Relaxed structures: amorphous Zn38Ti5Te57 oxide

A learned potential made each cell by melting and quenching, and DFT then relaxed it at 0 K.

A cell of the glass, with its volume free (O63Te22Ti2Zn15), relaxed in r2SCAN+rVV10:
102
Lattice="11.4112 0 0 0 11.4112 0 0 0 11.4112" pbc="T T T"
Te 10.964 3.469 0.146
Te 5.534 5.09 0.296
Ti 1.328 6.806 0.281
Te 5.651 9.013 0.258
Zn 5.162 2.064 0.404
Te 8.611 10.775 0.529
O 5.321 10.807 0.63
O 10.424 10.911 0.641
O 3.414 1.274 0.789
O 6.793 3.778 0.761
O 1.366 8.333 1.03
O 8.062 7.8 1.073
Zn 0.89 10.17 1.139
O 9.787 4.588 1.178
O 8.183 1.152 1.365
O 0.428 2.785 1.669
Zn 10.443 6.335 1.729
Zn 1.933 1.605 1.92
O 5.11 8.24 1.912
O 2.956 10.234 2.028
O 0.966 5.964 2.103
Zn 8.053 4.315 2.161
O 4.797 4.914 2.16
Zn 4.296 0.327 2.397
O 5.649 1.8 2.373
O 0.789 0.093 2.578
O 8.574 10.068 2.554
O 7.268 5.941 2.949
Te 8.145 8.194 2.875
Te 7.304 1.301 3.111
O 9.9 7.526 3.086
Te 3.586 9.048 3.324
O 8.12 2.918 3.442
Te 10.698 0.858 3.459
Te 5.436 5.975 3.604
O 2.972 1.265 3.731
Te 1.523 4.865 3.651
O 4.997 10.311 3.667
O 3.003 5.87 4.117
O 0.402 1.968 4.443
O 0.172 5.856 4.654
O 10.852 10.719 4.656
O 5.791 4.595 4.832
Te 0.276 7.805 4.757
O 2.659 10.064 4.963
Te 2.019 0.582 5.202
Te 4.537 3.055 5.322
O 4.841 8.267 5.277
O 9.145 1.076 5.382
Te 6.098 9.621 5.503
O 6.05 1.973 5.558
O 1.782 3.849 5.786
O 10.179 8.077 5.786
Te 9.207 10.621 5.831
O 1.423 7.714 6.282
O 3.347 1.429 6.378
Zn 7.716 1.787 6.515
Zn 2.907 9.078 6.727
O 7.124 8.418 6.76
Zn 8.782 7.339 6.933
O 4.92 10.345 6.9
O 4.335 3.872 7.019
O 8.795 5.414 7.082
O 7.563 11.245 7.095
Te 2.269 4.914 7.218
O 10.067 10.552 7.483
Te 10.164 4.316 7.745
O 0.345 5.478 7.652
Zn 0.477 7.757 8.046
O 3.911 8.105 8.085
O 1.407 9.683 8.085
Zn 2.609 1.733 8.23
O 8.103 2.616 8.189
Te 5.522 0.359 8.289
Te 5.954 5.508 8.301
Zn 5.803 8.621 8.279
O 10.015 7.525 8.537
O 0.861 1.057 8.581
O 2.187 3.627 8.645
Zn 8.458 10.531 8.76
O 3.819 0.401 9.141
O 4.238 5.712 9.155
O 6.566 7.077 9.184
Te 0.412 10.794 9.244
O 6.234 10.298 9.253
O 9.864 4.58 9.559
O 6.524 4.427 9.712
O 1.571 7.326 9.655
Ti 3.353 7.428 9.685
Te 7.903 2.422 10.043
O 8.707 0.603 10.105
O 6.174 1.628 10.139
Te 9.167 7.307 10.228
O 8.894 9.192 10.172
Zn 2.723 4.445 10.379
O 3.976 8.909 10.741
O 1.571 10.789 10.772
Zn 3.459 11.095 11.011
O 0.897 4.699 11.119
O 4.288 3.767 11.262
O 3.102 6.303 11.339
O 10.721 7.148 11.314

A cell of the glass, with its volume free (O62Te22Ti2Zn14), relaxed in r2SCAN+rVV10:
100
Lattice="11.3204 0 0 0 11.3204 0 0 0 11.3204" pbc="T T T"
O 9.343 0.495 0.12
O 9.747 3.365 0.082
Te 5.125 6.067 0.088
Te 4.014 9.508 0.211
Te 9.443 7.981 0.282
Ti 3.134 3.299 0.395
O 3.287 7.796 0.378
O 1.235 3.379 0.646
O 6.261 1.318 0.781
Zn 1.252 8.335 0.826
Zn 7.588 11.051 0.829
Te 11.123 4.497 0.932
O 7.839 8.834 0.863
O 3.787 5.015 0.984
O 2.251 10.078 1.044
O 9.12 6.35 1.194
Zn 7.64 5.135 1.491
O 10.66 8.729 1.486
O 5.99 6.562 1.725
O 3.662 2.42 1.818
Zn 2.569 0.604 1.887
O 1.258 6.588 1.854
Te 10.304 0.155 2.37
Zn 7.139 7.983 2.531
Zn 5.362 1.793 2.572
O 9.709 1.977 2.564
O 8.586 10.76 2.559
O 4.259 0.003 2.802
O 7.612 3.945 2.945
Te 2.592 6.103 3.082
O 2.035 4.369 3.258
O 6.184 9.474 3.335
O 1.562 1.325 3.384
O 7.043 1.412 3.535
Te 10.263 6.92 3.893
O 8.339 7.208 3.914
Te 4.364 9.775 3.875
Te 8.442 2.595 3.978
O 4.799 3.053 4.118
Zn 2.747 2.826 4.222
O 10.677 11.225 4.222
Zn 7.262 10.891 4.263
Te 5.729 4.576 4.719
O 1.615 6.63 4.675
Ti 1.163 0.331 4.839
O 1.95 10.058 4.784
O 10.27 5.316 4.956
O 10.699 8.172 5.191
O 5.093 10.818 5.286
O 2.912 1.201 5.645
Zn 1.493 8.363 5.624
O 7.111 3.706 5.712
O 8.008 9.65 5.675
O 8.176 0.872 5.824
O 1.351 3.449 5.774
Zn 7.918 7.744 5.786
Zn 0.752 5.32 5.902
O 6.057 7.182 5.852
O 3.677 8.478 6.042
O 4.42 4.832 6.052
Zn 8.914 4.449 6.4
O 0.395 0.841 6.513
Te 9.239 10.779 6.556
O 10.008 2.898 6.732
Te 3.859 0.117 6.85
O 8.712 6.355 6.867
Te 0.454 2.606 7.245
Te 4.851 7.623 7.192
O 5.162 1.341 7.335
Zn 7.064 1.242 7.52
O 2.671 5.666 7.515
O 1.165 7.984 7.538
Te 3.738 4.084 7.838
O 5.893 9.271 7.792
O 0.137 5.24 7.919
O 9.695 8.557 8.209
O 8.334 11.164 8.177
O 2.576 1.058 8.48
Te 0.11 9.168 8.527
O 8.404 4.44 8.592
O 5.144 4.971 8.644
Te 8.964 6.261 8.726
Te 1.45 5.876 9.133
O 7.24 6.937 9.157
O 6.813 2.121 9.372
Zn 6.69 4.099 9.426
Te 6.949 9.129 9.431
O 2.434 4.263 9.594
O 11.315 1.544 9.73
O 3.336 10.145 9.852
Te 1.798 0.199 9.951
Te 9.535 1.875 10.178
O 0.407 8.462 10.231
O 5.416 8.451 10.321
Te 5.419 1.27 10.383
O 6.633 10.825 10.371
O 4.565 3.016 10.545
O 0.016 5.541 10.717
O 2.597 1.256 11.251
O 6.555 4.765 11.269

A cell of the glass, with its volume free (O63Te22Ti2Zn15), relaxed in r2SCAN+rVV10:
102
Lattice="11.4653 0 0 0 11.4653 0 0 0 11.4653" pbc="T T T"
O 2.622 0.28 0.194
O 7.168 2.729 0.262
Te 8.271 4.24 0.252
O 2.402 3.328 0.451
Te 8.068 8.006 0.461
O 4.795 9.106 0.648
O 9.337 9.382 0.714
O 9.974 3.641 0.792
O 3.253 5.891 0.803
Zn 3.743 1.929 0.997
O 5.577 0.592 1.13
O 11.326 1.317 1.083
O 8.329 0.508 1.232
Zn 3.484 7.764 1.161
Te 1.74 4.772 1.351
O 0.674 10.015 1.648
Zn 1.397 0.371 1.735
O 11.408 7.461 1.95
Zn 5.531 10.323 1.992
Zn 6.879 1.902 2.245
Te 10.427 2.317 2.325
O 5.071 2.963 2.349
O 7.243 9.454 2.433
Te 8.655 10.772 2.583
O 2.762 1.33 2.707
O 0.344 3.613 2.718
O 7.924 3.514 2.796
O 2.49 8.263 2.805
Te 4.758 4.725 2.932
O 5.053 7.609 2.893
O 2.739 4.463 3.027
Te 0.66 8.77 3.082
Te 10.221 6.122 3.27
O 7.446 0.415 3.629
O 4.401 10.22 3.568
Zn 1.729 2.629 3.74
O 9.169 7.639 3.688
Zn 7.163 7.715 3.682
O 0.025 1.257 3.844
O 6.954 5.767 3.776
Zn 3.564 0.45 4.217
Te 4.114 8.465 4.238
O 0.271 6.502 4.359
Te 7.704 4.23 4.578
O 9.47 4.969 4.738
O 4.772 4.473 4.769
O 1.962 10.936 5.001
O 6 8.502 5.139
O 4.678 1.599 5.297
Ti 0.353 0.289 5.351
O 10.524 10.534 5.385
Zn 7.473 0.192 5.534
O 1.84 2.643 5.636
Zn 3.286 4.025 5.868
O 1.469 8.436 5.863
O 8.088 9.789 6.021
O 8.311 1.773 6.194
O 2.722 5.943 6.205
Te 9.726 8.858 6.3
O 5.809 10.958 6.411
Te 1.004 6.736 6.465
Zn 2.658 9.956 6.569
O 7.647 4.69 6.904
Te 6.143 9.141 6.968
O 0.404 0.852 7.144
Te 4.745 1.339 7.139
O 4.181 8.853 7.118
O 3.16 0.323 7.343
O 5.869 6.856 7.371
Ti 1.738 2.255 7.488
O 3.625 2.91 7.507
O 8.689 7.551 7.49
Zn 3.902 6.858 7.595
O 10.002 3.207 7.771
Te 8.293 2.323 7.985
O 0.996 3.849 7.978
O 10.32 9.499 7.974
Te 7.313 5.929 8.227
O 1.828 7.518 8.218
Zn 10.666 11.375 8.479
O 8.99 0.776 8.75
O 10.879 5.833 8.8
O 5.965 4.627 9.034
Zn 9.919 7.66 9.084
Te 10.962 4.03 9.232
O 1.761 1.671 9.337
O 3.536 5.925 9.307
O 8.819 4.094 9.906
Te 2.101 11.393 9.916
O 5.126 10.81 9.971
Te 1.529 7.034 10.052
O 0.03 8.184 10.198
O 0.23 11.056 10.173
Te 5.176 8.887 10.3
Te 4.774 5.09 10.456
O 4.703 2.011 10.566
O 8.965 7.009 10.669
O 7.094 9.104 10.658
Te 6.16 0.915 10.786
O 2.69 8.33 10.774
O 5.676 6.709 10.925
Zn 11.146 9.634 11.441

A cell of the glass, with its volume free (O63Te22Ti2Zn15), relaxed in r2SCAN+rVV10:
102
Lattice="11.4701 0 0 0 11.4701 0 0 0 11.4701" pbc="T T T"
O 6.759 2.622 0.042
O 10.013 3.515 0.422
Zn 4.658 5.386 0.397
O 3.152 10.927 0.359
O 3.966 3.571 0.546
O 6.337 6.203 0.648
Zn 1.739 6.539 0.565
Te 5.318 1.625 0.746
Te 9.942 7.83 0.741
Te 1.477 10.338 0.688
O 6.429 11.423 0.783
O 1.413 4.629 1.133
O 11.373 6.727 1.295
O 7.729 9.126 1.279
Te 2.219 2.974 1.437
O 3.488 6.715 1.435
Te 8.183 10.961 1.368
Te 8.559 3.746 1.603
Te 3.936 8.432 2.143
O 2.093 9 2.146
O 1.3 0.268 2.175
O 8.624 1.985 2.262
Zn 11.468 4.967 2.507
O 9.144 7.266 2.478
O 5.579 2.021 2.56
O 0.546 2.749 2.764
Te 7.293 7.573 2.882
O 9.685 4.45 2.957
O 3.102 3.32 3.05
O 10.25 9.807 3.262
Zn 7.229 1.719 3.645
Te 0.445 1.068 3.666
O 7.403 5.989 3.919
O 4.157 8.079 3.948
Zn 3.829 1.749 4.03
O 0.945 5.53 4.1
O 7.29 11.261 4.09
Te 11.379 8.71 4.299
Te 5.604 4.505 4.415
O 4.631 0.043 4.463
O 7.28 3.456 4.512
O 7.623 8.526 4.522
O 1.982 1.218 4.702
Zn 8.852 4.585 4.746
Zn 8.849 10.15 4.68
O 0.948 10.288 4.66
O 3.517 5.424 5.004
Te 1.989 4.348 5.134
O 4.762 2.998 5.236
Te 6.025 11.056 5.562
Zn 3.525 7.184 5.722
O 10.542 4.056 5.772
O 10.288 9.028 5.814
Zn 7.277 7.018 5.863
O 5.972 5.485 5.997
O 1.957 8.296 6.006
O 9.321 0.157 6.06
Te 2.342 10.147 6.089
O 6.798 1.234 6.21
O 8.753 5.817 6.418
Te 10.938 5.756 6.451
O 1.381 5.255 6.742
Te 8.704 1.624 7.103
Zn 5.241 2.483 7.058
Zn 10.73 10.678 7.144
O 4.449 0.614 7.224
O 4.564 7.174 7.423
O 7.121 8.369 7.419
O 1.137 10.574 7.432
O 3.763 3.802 7.672
Zn 8.112 4.817 7.93
Zn 5.277 5.302 7.917
O 6.595 3.603 7.952
O 3.789 9.605 8.004
O 10.519 1.145 8.101
O 10.691 5.574 8.325
O 9.246 10.035 8.287
Te 8.865 8.212 8.397
Ti 5.358 8.457 8.391
O 7.874 1.102 8.728
Te 4.172 11.305 8.914
O 7.139 6.087 9.114
O 5.893 10.502 9.061
O 8.99 3.804 9.404
Te 1.178 7.764 9.357
Te 3.423 3.529 9.501
O 4.747 2.103 9.568
Zn 6.912 2.742 9.616
Zn 7.779 10.775 9.609
O 0.181 3.124 9.762
O 4.524 5.014 9.861
O 10.858 8.047 9.918
Te 10.73 1.398 10.018
O 7.965 8.638 9.995
O 1.507 6.087 10.11
O 5.382 7.894 10.057
Te 10.509 4.65 10.155
O 0.795 0.434 10.299
Ti 6.983 6.986 10.634
O 1.93 8.549 10.912
O 8.937 11.098 11.144
O 8.889 6.54 11.342

A cell of the glass, with its volume free (O62Te22Ti2Zn14), relaxed in r2SCAN+rVV10:
100
Lattice="11.4143 0 0 0 11.4143 0 0 0 11.4143" pbc="T T T"
Zn 0.751 4.55 0.067
O 9.936 10.202 0.116
Zn 9.63 1.986 0.169
O 10.069 3.956 0.174
Zn 2.904 0.232 0.372
O 9.401 6.666 0.439
O 1.576 2.791 0.594
Te 8.592 5.023 0.823
Te 5.952 8.114 1.066
O 8.292 0.973 1.249
O 6.323 6.261 1.418
O 10.936 1.284 1.594
O 3.412 7.321 1.642
O 7.649 8.789 1.638
O 0.527 5.418 1.807
Zn 9.749 11.157 1.864
O 2.276 0.616 2.155
Te 1.088 2.087 2.241
Te 6.743 1.424 2.314
O 6.127 11.02 2.328
O 9.031 5.083 2.648
Te 5.034 5.273 2.831
Te 10.956 6.555 2.858
O 6.26 3.816 2.967
Te 2.885 8.295 3.101
O 5.58 8.584 3.226
O 10.169 10.004 3.249
O 1.085 7.706 3.27
Te 6.964 9.767 3.698
O 7.666 1.323 3.914
O 4.648 1.557 4.013
O 6.124 6.002 4.173
Zn 7.695 4.737 4.254
O 3.668 7.052 4.282
O 3.835 4.329 4.406
O 11.233 5.495 4.442
Te 3.532 0.255 4.719
O 11.057 0.779 4.84
Ti 10.725 10.279 4.874
Zn 5.197 3.092 4.978
O 9.28 3.608 5.028
O 5.741 10.543 4.994
O 2.25 1.638 5.192
O 7.219 8.212 5.286
O 1.128 10.043 5.387
Te 2.625 5.462 5.505
Zn 5.371 7.272 5.475
O 8.756 6.119 5.628
O 10.638 8.426 5.611
Zn 7.922 2.144 5.7
O 6.686 3.665 5.91
Te 10.179 4.923 6.003
Te 0.547 1.824 6.107
O 9.287 10.61 6.182
O 1.981 7.554 6.323
O 4.14 0.311 6.533
O 4.099 5.952 6.617
O 4.774 8.774 6.742
O 2.049 4.121 6.84
Te 8.231 7.802 6.812
O 6.992 0.626 6.891
Te 0.648 8.728 6.888
Ti 5.572 10.332 6.872
O 9.27 1.76 7.286
O 6.781 6.75 7.498
O 0.705 0.777 7.617
Zn 6.73 4.582 7.602
O 7.231 9.6 7.629
Zn 3.541 7.59 7.687
Te 8.464 11.243 7.723
O 8.758 4.425 7.827
O 11.234 6.985 7.833
Zn 4.342 1.416 8.155
O 5.562 2.88 8.574
O 5.041 11.032 8.746
O 2.792 2.322 8.769
Te 9.581 2.987 8.78
O 2.276 8.615 8.804
Te 2.643 4.248 8.87
Zn 6.102 6.974 9.386
O 9.324 8.148 9.441
Zn 1.092 1.666 9.532
O 0.942 3.783 9.586
O 6.474 5.056 9.563
O 4.171 7.098 9.584
Te 10.754 6.925 9.673
O 8.21 2.465 9.909
O 10.619 1.083 10.065
Te 11.102 10.523 10.064
O 1.674 6.148 10.304
Te 5.69 3.506 10.36
Te 2.601 7.836 10.484
O 3.928 4.091 10.613
O 0.289 8.367 10.559
Te 5.552 11.022 10.578
O 1.374 11.209 10.608
O 6.818 8.161 10.699
O 4.631 1.195 10.98
Zn 8.719 8.55 11.322
O 4.109 10.099 11.295

A cell of the glass, with its volume free (O63Te22Ti2Zn15), relaxed in r2SCAN+rVV10:
102
Lattice="11.4183 0 0 0 11.4183 0 0 0 11.4183" pbc="T T T"
O 5.602 9.632 0.001
O 4.242 3.315 0.127
Te 7.231 6.848 0.338
Te 5.64 0.05 0.59
Zn 6.228 3.399 0.555
O 6.274 5.284 0.631
Te 2.352 7.648 0.674
Zn 2.985 1.985 0.78
O 3.121 5.802 0.828
O 3.797 0.245 0.915
Te 9.725 9.643 1.016
O 8.164 10.634 1.223
O 9.842 1.478 1.344
Zn 1.284 4.879 1.271
O 1.556 9.711 1.265
O 10.887 4.222 1.594
O 8.789 6.24 1.594
Zn 0.318 2.047 1.699
O 0.943 6.901 1.753
O 2.082 3.203 2.122
O 6.246 2.431 2.262
O 5.503 10.48 2.546
O 1.276 0.61 2.783
O 8.43 3.752 2.849
Te 9.748 5.125 2.768
Te 2.146 10.431 2.939
Te 9.044 1.439 3.051
O 3.011 7.732 3.265
O 5.76 7.738 3.341
Te 6.787 9.356 3.27
Te 4.216 6.342 3.518
O 10.622 2.165 3.716
Te 6.318 3.646 3.667
Zn 1.065 7.416 3.682
O 9.51 10.992 3.705
O 0.786 9.404 3.812
O 2.53 5.127 3.974
O 4.402 3.052 4.103
Te 2.481 3.223 4.074
O 9.669 8.54 4.83
O 6.478 10.005 5.033
O 7.009 2.704 5.111
Te 10.469 10.187 5.174
O 0.203 4.124 5.414
O 4.374 6.474 5.419
O 0.526 6.783 5.373
O 8.684 5.444 5.5
Zn 11.252 2.24 5.646
O 1.098 0.813 5.918
Te 5.416 0.409 5.981
Te 7.184 6.569 6.017
Zn 10.05 7.01 6.009
Te 4.077 8.421 6.21
O 2.697 3.158 6.273
O 9.524 2.004 6.437
Zn 8.367 3.663 6.509
Te 0.987 5.31 6.633
O 9.123 10.61 6.605
O 4.169 10.599 6.654
O 5.79 8.225 7.01
Zn 7.496 9.465 6.958
O 1.18 9.861 7.145
O 6.551 5.267 7.157
O 8.368 7.574 7.175
O 6.744 11.367 7.208
O 4.797 1.74 7.443
Te 4.167 3.567 7.369
Te 1.81 0.213 7.54
Ti 8.554 0.892 7.473
O 10.92 6.116 7.555
O 3.273 7.897 7.776
O 7.382 2.287 7.869
O 0.356 3.855 8.22
O 8.893 4.375 8.338
O 0.375 0.763 8.656
Te 1.109 8.458 8.678
O 10.617 8.926 8.834
O 3.071 3.297 8.903
Zn 7.116 5.01 9.024
O 7.328 9.305 9.066
O 8.99 0.613 9.196
Zn 10.449 10.8 9.226
Ti 6.304 2.046 9.325
O 5.628 3.759 9.254
Te 10.45 4.714 9.321
Zn 8.882 8.013 9.269
Te 5.521 9.063 9.542
O 1.833 9.894 9.665
Zn 0.885 2.479 9.772
O 5.432 0.55 10.058
O 8.089 6.268 10.146
O 5.644 7.316 10.208
O 10.429 3.053 10.283
Te 3.464 4.676 10.479
O 1.356 7.321 10.523
O 7.347 2.374 10.789
O 1.675 4.187 10.829
Zn 9.182 1.705 10.893
O 9.059 8.391 11.218
O 10.645 10.743 11.191
Zn 1.255 10.981 11.201
O 1.295 1.453 11.404
